Relaxed structures: P63/mmc Mg(0001) on P-6m2 GaSe(0001)

13 cells of Mg(0001) on 9 of GaSe(0001), with [52-70] along [11-20]; the film is strained by −0.4% and −0.4% in the plane and +0.4% along its normal. The learned potential PET-MAD placed the film on the substrate, for up to three pairs of terminations. DFT then relaxed up to 6 Å on each side of the interface, with the rest of the substrate held and the rest of the film rigid, and the same atoms of each slab alone.

The interface (Ga72Mg65Se72), relaxed in r2SCAN+rVV10:
209
Lattice="11.2794 0 0 -5.6397 9.7683 0 0 0 56" pbc="T T F"
Se -0.001 0.003 6.799
Se 3.759 0.003 6.799
Se 7.519 0.003 6.799
Se -1.881 3.259 6.799
Se 1.879 3.259 6.799
Se 5.639 3.259 6.799
Se -3.761 6.515 6.799
Se -0.001 6.515 6.799
Se 3.759 6.515 6.799
Ga -0.002 2.173 7.961
Ga 3.758 2.173 7.961
Ga 7.517 2.173 7.961
Ga -1.882 5.429 7.961
Ga 1.878 5.429 7.961
Ga 5.638 5.429 7.961
Ga -3.762 8.685 7.961
Ga -0.002 8.685 7.961
Ga 3.758 8.685 7.961
Ga 0.001 2.171 10.401
Ga 3.761 2.171 10.401
Ga 7.521 2.171 10.401
Ga -1.879 5.427 10.401
Ga 1.881 5.427 10.401
Ga 5.641 5.427 10.401
Ga -3.759 8.683 10.401
Ga 0.001 8.683 10.401
Ga 3.761 8.683 10.401
Se 0 0 11.562
Se 3.76 0 11.562
Se 7.52 0 11.562
Se -1.88 3.256 11.562
Se 1.88 3.256 11.562
Se 5.64 3.256 11.562
Se -3.76 6.512 11.562
Se 0 6.512 11.562
Se 3.76 6.512 11.562
Se 1.88 1.085 14.829
Se 5.64 1.085 14.829
Se 9.399 1.085 14.829
Se 0 4.341 14.829
Se 3.76 4.341 14.829
Se 7.52 4.341 14.829
Se -1.88 7.597 14.829
Se 1.88 7.597 14.829
Se 5.64 7.597 14.829
Ga 0 0 15.988
Ga 3.76 0 15.988
Ga 7.52 0 15.988
Ga -1.88 3.256 15.988
Ga 1.88 3.256 15.988
Ga 5.64 3.256 15.988
Ga -3.76 6.512 15.988
Ga 0 6.512 15.988
Ga 3.76 6.512 15.988
Ga 0 0 18.419
Ga 3.76 0 18.419
Ga 7.52 0 18.419
Ga -1.88 3.256 18.419
Ga 1.88 3.256 18.419
Ga 5.64 3.256 18.419
Ga -3.76 6.512 18.419
Ga 0 6.512 18.419
Ga 3.76 6.512 18.419
Se 1.88 1.085 19.578
Se 5.64 1.085 19.578
Se 9.399 1.085 19.578
Se 0 4.341 19.578
Se 3.76 4.341 19.578
Se 7.52 4.341 19.578
Se -1.88 7.597 19.578
Se 1.88 7.597 19.578
Se 5.64 7.597 19.578
Se 0 0 22.844
Se 3.76 0 22.844
Se 7.52 0 22.844
Se -1.88 3.256 22.844
Se 1.88 3.256 22.844
Se 5.64 3.256 22.844
Se -3.76 6.512 22.844
Se 0 6.512 22.844
Se 3.76 6.512 22.844
Ga 0 2.171 24.002
Ga 3.76 2.171 24.002
Ga 7.52 2.171 24.002
Ga -1.88 5.427 24.002
Ga 1.88 5.427 24.002
Ga 5.64 5.427 24.002
Ga -3.76 8.683 24.002
Ga 0 8.683 24.002
Ga 3.76 8.683 24.002
Ga 0 2.171 26.433
Ga 3.76 2.171 26.433
Ga 7.52 2.171 26.433
Ga -1.88 5.427 26.433
Ga 1.88 5.427 26.433
Ga 5.64 5.427 26.433
Ga -3.76 8.683 26.433
Ga 0 8.683 26.433
Ga 3.76 8.683 26.433
Se 0 0 27.59
Se 3.76 0 27.59
Se 7.52 0 27.59
Se -1.88 3.256 27.59
Se 1.88 3.256 27.59
Se 5.64 3.256 27.59
Se -3.76 6.512 27.59
Se 0 6.512 27.59
Se 3.76 6.512 27.59
Se 1.88 1.085 30.857
Se 5.64 1.085 30.857
Se 9.399 1.085 30.857
Se 0 4.341 30.857
Se 3.76 4.341 30.857
Se 7.52 4.341 30.857
Se -1.88 7.597 30.857
Se 1.88 7.597 30.857
Se 5.64 7.597 30.857
Ga 0.002 0.002 32.006
Ga 7.521 0.001 32.009
Ga -1.879 3.256 32.005
Ga 1.88 3.257 32.004
Ga 5.637 3.257 32.008
Ga -0.001 6.511 32.005
Ga 3.758 6.514 32.006
Ga 7.519 6.511 32.007
Ga -1.88 9.766 32.008
Ga 5.643 3.245 34.434
Ga 9.405 3.24 34.428
Ga 1.89 3.252 34.426
Ga 0 6.503 34.428
Ga 3.758 6.511 34.428
Ga 7.521 6.498 34.429
Ga -5.629 9.765 34.428
Ga -1.871 9.759 34.433
Ga 1.881 9.762 34.434
Se 1.893 1.088 35.599
Se 5.643 1.078 35.607
Se 9.412 1.076 35.602
Se 0.006 4.33 35.598
Se 3.759 4.346 35.601
Se 7.527 4.325 35.599
Se -1.88 7.579 35.6
Se 1.872 7.59 35.603
Se 5.641 7.594 35.593
Mg 0.138 4.215 38.726
Mg 2.305 1.933 38.838
Mg 3.197 4.946 38.814
Mg 1.038 7.224 38.838
Mg 10.542 1.205 38.877
Mg 5.348 2.7 38.934
Mg 8.371 3.477 38.879
Mg 6.217 5.72 38.948
Mg -2.025 6.483 38.868
Mg 4.064 7.966 38.941
Mg -1.15 9.467 38.944
Mg 7.525 0.46 38.952
Mg -4.198 8.714 38.959
Mg 1.014 0.697 41.541
Mg 4.043 1.441 41.544
Mg 7.086 2.198 41.547
Mg -1.152 2.952 41.51
Mg 1.875 3.699 41.495
Mg 4.905 4.45 41.542
Mg 7.956 5.198 41.542
Mg -0.283 5.944 41.503
Mg 2.745 6.698 41.526
Mg 0.584 8.948 41.545
Mg 5.784 7.454 41.566
Mg -2.453 8.196 41.554
Mg 3.622 9.713 41.55
Mg 7.523 0.446 44.158
Mg 10.559 1.198 44.158
Mg 2.317 1.949 44.158
Mg 5.354 2.701 44.158
Mg 8.39 3.452 44.158
Mg 0.148 4.203 44.158
Mg 3.185 4.955 44.158
Mg 6.221 5.706 44.158
Mg -2.021 6.458 44.158
Mg 1.015 7.209 44.158
Mg 4.052 7.96 44.158
Mg -4.19 8.712 44.158
Mg -1.154 9.463 44.158
Mg 1.017 0.696 46.76
Mg 4.054 1.447 46.76
Mg 7.091 2.199 46.76
Mg -1.152 2.95 46.76
Mg 1.885 3.702 46.76
Mg 4.922 4.453 46.76
Mg 7.958 5.204 46.76
Mg -0.284 5.956 46.76
Mg 2.753 6.707 46.76
Mg 5.789 7.459 46.76
Mg -2.453 8.21 46.76
Mg 0.583 8.961 46.76
Mg 3.62 9.713 46.76
Mg 7.523 0.446 49.382
Mg 10.56 1.197 49.382
Mg 2.317 1.949 49.382
Mg 5.354 2.7 49.382
Mg 8.391 3.451 49.382
Mg 0.148 4.203 49.382
Mg 3.185 4.954 49.382
Mg 6.222 5.706 49.382
Mg -2.021 6.457 49.382
Mg 1.016 7.208 49.382
Mg 4.053 7.96 49.382
Mg -4.19 8.711 49.382
Mg -1.153 9.463 49.382

The strained slab of P63/mmc Mg(0001) alone (Mg65), relaxed in r2SCAN+rVV10:
65
Lattice="11.2794 0 0 -5.6397 9.7683 0 0 0 24" pbc="T T F"
Mg 7.519 0.443 6.78
Mg 10.557 1.196 6.781
Mg 2.315 1.946 6.782
Mg 5.352 2.697 6.782
Mg 8.388 3.449 6.78
Mg 0.145 4.201 6.778
Mg 3.183 4.951 6.777
Mg 6.219 5.705 6.779
Mg -2.024 6.454 6.779
Mg 1.011 7.206 6.783
Mg 4.049 7.957 6.776
Mg -4.194 8.709 6.779
Mg -1.156 9.461 6.78
Mg 1.014 0.696 9.405
Mg 4.054 1.447 9.405
Mg 7.091 2.198 9.404
Mg -1.153 2.952 9.403
Mg 1.884 3.703 9.402
Mg 4.92 4.453 9.403
Mg 7.955 5.205 9.403
Mg -0.287 5.956 9.403
Mg 2.752 6.708 9.402
Mg 5.788 7.46 9.402
Mg -2.455 8.211 9.402
Mg 0.583 8.962 9.405
Mg 3.62 9.713 9.402
Mg 7.523 0.445 11.999
Mg 10.56 1.196 11.999
Mg 2.317 1.948 11.999
Mg 5.354 2.699 11.999
Mg 8.391 3.45 11.999
Mg 0.148 4.202 11.999
Mg 3.185 4.953 11.999
Mg 6.222 5.705 11.999
Mg -2.021 6.456 11.999
Mg 1.016 7.207 11.999
Mg 4.053 7.959 11.999
Mg -4.19 8.71 11.999
Mg -1.153 9.462 11.999
Mg 1.018 0.694 14.601
Mg 4.055 1.446 14.601
Mg 7.091 2.197 14.601
Mg -1.151 2.949 14.601
Mg 1.885 3.7 14.601
Mg 4.922 4.451 14.601
Mg 7.959 5.203 14.601
Mg -0.284 5.954 14.601
Mg 2.753 6.706 14.601
Mg 5.79 7.457 14.601
Mg -2.453 8.209 14.601
Mg 0.584 8.96 14.601
Mg 3.621 9.711 14.601
Mg 7.524 0.444 17.224
Mg 10.561 1.196 17.224
Mg 2.318 1.947 17.224
Mg 5.355 2.698 17.224
Mg 8.391 3.45 17.224
Mg 0.149 4.201 17.224
Mg 3.186 4.953 17.224
Mg 6.222 5.704 17.224
Mg -2.02 6.455 17.224
Mg 1.017 7.207 17.224
Mg 4.053 7.958 17.224
Mg -4.189 8.71 17.224
Mg -1.153 9.461 17.224

The interface (Ga72Mg65Se72), relaxed in r2SCAN+rVV10:
209
Lattice="11.2794 0 0 -5.6397 9.7683 0 0 0 56" pbc="T T F"
Se 1.879 1.089 6.79
Se 5.638 1.089 6.79
Se 9.398 1.089 6.79
Se -0.001 4.345 6.79
Se 3.758 4.345 6.79
Se 7.518 4.345 6.79
Se -1.881 7.601 6.79
Se 1.879 7.601 6.79
Se 5.638 7.601 6.79
Ga -0.002 0.003 7.952
Ga 3.757 0.003 7.952
Ga 7.517 0.003 7.952
Ga -1.882 3.259 7.952
Ga 1.877 3.259 7.952
Ga 5.637 3.259 7.952
Ga -3.762 6.515 7.952
Ga -0.002 6.515 7.952
Ga 3.757 6.515 7.952
Ga 0.001 0 10.393
Ga 3.761 0 10.393
Ga 7.521 0 10.393
Ga -1.879 3.256 10.393
Ga 1.881 3.256 10.393
Ga 5.641 3.256 10.393
Ga -3.759 6.512 10.393
Ga 0.001 6.512 10.393
Ga 3.761 6.512 10.393
Se 1.88 1.085 11.553
Se 5.64 1.085 11.553
Se 9.399 1.085 11.553
Se 0 4.341 11.553
Se 3.76 4.341 11.553
Se 7.52 4.341 11.553
Se -1.88 7.597 11.553
Se 1.88 7.597 11.553
Se 5.64 7.597 11.553
Se 0 0 14.82
Se 3.76 0 14.82
Se 7.52 0 14.82
Se -1.88 3.256 14.82
Se 1.88 3.256 14.82
Se 5.64 3.256 14.82
Se -3.76 6.512 14.82
Se 0 6.512 14.82
Se 3.76 6.512 14.82
Ga 0 2.171 15.978
Ga 3.76 2.171 15.978
Ga 7.52 2.171 15.978
Ga -1.88 5.427 15.978
Ga 1.88 5.427 15.978
Ga 5.64 5.427 15.978
Ga -3.76 8.683 15.978
Ga 0 8.683 15.978
Ga 3.76 8.683 15.978
Ga 0 2.171 18.409
Ga 3.76 2.171 18.409
Ga 7.52 2.171 18.409
Ga -1.88 5.427 18.409
Ga 1.88 5.427 18.409
Ga 5.64 5.427 18.409
Ga -3.76 8.683 18.409
Ga 0 8.683 18.409
Ga 3.76 8.683 18.409
Se 0 0 19.566
Se 3.76 0 19.566
Se 7.52 0 19.566
Se -1.88 3.256 19.566
Se 1.88 3.256 19.566
Se 5.64 3.256 19.566
Se -3.76 6.512 19.566
Se 0 6.512 19.566
Se 3.76 6.512 19.566
Se 1.88 1.085 22.833
Se 5.64 1.085 22.833
Se 9.399 1.085 22.833
Se 0 4.341 22.833
Se 3.76 4.341 22.833
Se 7.52 4.341 22.833
Se -1.88 7.597 22.833
Se 1.88 7.597 22.833
Se 5.64 7.597 22.833
Ga 0 0 23.991
Ga 3.76 0 23.991
Ga 7.52 0 23.991
Ga -1.88 3.256 23.991
Ga 1.88 3.256 23.991
Ga 5.64 3.256 23.991
Ga -3.76 6.512 23.991
Ga 0 6.512 23.991
Ga 3.76 6.512 23.991
Ga 0 0 26.423
Ga 3.76 0 26.423
Ga 7.52 0 26.423
Ga -1.88 3.256 26.423
Ga 1.88 3.256 26.423
Ga 5.64 3.256 26.423
Ga -3.76 6.512 26.423
Ga 0 6.512 26.423
Ga 3.76 6.512 26.423
Se 1.88 1.085 27.581
Se 5.64 1.085 27.581
Se 9.399 1.085 27.581
Se 0 4.341 27.581
Se 3.76 4.341 27.581
Se 7.52 4.341 27.581
Se -1.88 7.597 27.581
Se 1.88 7.597 27.581
Se 5.64 7.597 27.581
Se 0 0 30.848
Se 3.76 0 30.848
Se 7.52 0 30.848
Se -1.88 3.256 30.848
Se 1.88 3.256 30.848
Se 5.64 3.256 30.848
Se -3.76 6.512 30.848
Se 0 6.512 30.848
Se 3.76 6.512 30.848
Ga -0.002 2.173 31.996
Ga 3.759 2.168 31.997
Ga 7.519 2.17 31.996
Ga -1.878 5.428 31.999
Ga 1.882 5.428 31.997
Ga 5.639 5.425 31.998
Ga -3.762 8.684 31.999
Ga 0.001 8.683 31.996
Ga 3.759 8.684 31.996
Ga -0.003 2.172 34.42
Ga 3.76 2.153 34.421
Ga 7.516 2.166 34.42
Ga -1.878 5.423 34.426
Ga 1.892 5.422 34.42
Ga 5.648 5.417 34.426
Ga -3.759 8.671 34.426
Ga 0.004 8.667 34.42
Ga 3.771 8.679 34.42
Se -0.001 0.007 35.593
Se 5.635 3.238 35.594
Se 1.883 3.251 35.585
Se 9.39 3.253 35.594
Se 0.015 6.503 35.595
Se 3.773 6.514 35.593
Se 7.522 6.504 35.599
Se -1.875 9.748 35.593
Se 1.884 9.76 35.591
Mg 1.914 9.73 38.72
Mg 10.607 0.699 38.841
Mg 4.077 7.452 38.847
Mg 2.347 1.472 38.95
Mg 5.389 2.233 38.856
Mg 8.45 2.972 38.852
Mg 0.191 3.717 38.95
Mg 6.262 5.219 38.944
Mg -1.987 5.98 38.946
Mg 1.031 6.721 38.858
Mg -4.162 8.222 38.938
Mg -1.139 8.998 38.858
Mg 3.212 4.465 38.954
Mg 1.037 0.2 41.546
Mg 4.089 0.948 41.538
Mg 7.126 1.695 41.502
Mg -1.124 2.449 41.534
Mg 7.994 4.701 41.545
Mg -0.248 5.465 41.549
Mg 2.783 6.215 41.539
Mg 5.812 6.96 41.545
Mg -2.422 7.718 41.544
Mg 0.618 8.47 41.503
Mg 3.644 9.217 41.5
Mg 1.916 3.204 41.567
Mg 4.957 3.946 41.551
Mg 10.594 0.705 44.158
Mg 2.352 1.457 44.158
Mg 5.388 2.208 44.158
Mg 8.425 2.96 44.158
Mg 0.183 3.711 44.158
Mg 3.219 4.463 44.158
Mg 6.256 5.214 44.158
Mg -1.987 5.965 44.158
Mg 1.05 6.717 44.158
Mg 4.087 7.468 44.158
Mg -4.156 8.22 44.158
Mg -1.119 8.971 44.158
Mg 1.918 9.722 44.158
Mg 1.052 0.204 46.76
Mg 4.089 0.955 46.76
Mg 7.126 1.707 46.76
Mg -1.117 2.458 46.76
Mg 1.92 3.209 46.76
Mg 4.957 3.961 46.76
Mg 7.993 4.712 46.76
Mg -0.249 5.464 46.76
Mg 2.787 6.215 46.76
Mg 5.824 6.966 46.76
Mg -2.418 7.718 46.76
Mg 0.618 8.469 46.76
Mg 3.655 9.221 46.76
Mg 10.595 0.705 49.382
Mg 2.352 1.456 49.382
Mg 5.389 2.208 49.382
Mg 8.426 2.959 49.382
Mg 0.183 3.711 49.382
Mg 3.22 4.462 49.382
Mg 6.257 5.213 49.382
Mg -1.986 5.965 49.382
Mg 1.051 6.716 49.382
Mg 4.088 7.468 49.382
Mg -4.155 8.219 49.382
Mg -1.118 8.97 49.382
Mg 1.918 9.722 49.382
